Relaxed crystal structures

CrP2O6 (C2), relaxed in r2SCAN+U:
{"group": "C2", "cell": {"a": 7.979, "b": 10.028, "c": 4.88, "beta": 129.84}, "sites": [["Cr", "2a", 0, 0.365, 0], ["P", "4c", 0.1398, 0.0749, 0.3909], ["O", "2a", 0, 0.0119, 0], ["O", "2b", 0, 0.0248, 0.5], ["O", "4c", 0.1411, 0.2231, 0.3738], ["O", "4c", 0.3533, 0.0057, 0.6249]]}

MgCrP2O7 (P2), relaxed in r2SCAN+U:
{"group": "P2", "cell": {"a": 6.571, "b": 4.579, "c": 5.299, "beta": 112.58}, "sites": [["Mg", "1d", 0.5, 0.735, 0.5], ["Cr", "1b", 0, 0.0197, 0.5], ["P", "2e", 0.2371, 0.2169, 0.1047], ["O", "1a", 0, 0.3784, 0], ["O", "2e", 0.2396, 0.01, 0.3406], ["O", "2e", 0.2409, 0.0407, 0.8652], ["O", "2e", 0.4041, 0.4531, 0.2076]]}

MgCrP2O7 (P-1), relaxed in r2SCAN+U:
{"group": "P-1", "cell": {"a": 4.999, "b": 4.611, "c": 6.111, "alpha": 97.04, "beta": 99.93, "gamma": 67.47}, "sites": [["Mg", "1a", 0, 0, 0], ["Cr", "1b", 0, 0, 0.5], ["P", "2i", 0.4031, 0.331, 0.2712], ["O", "1h", 0.5, 0.5, 0.5], ["O", "2i", 0.1995, 0.1747, 0.3154], ["O", "2i", 0.6962, 1.0775, 0.2205], ["O", "2i", 0.2502, 0.5793, 0.111]]}
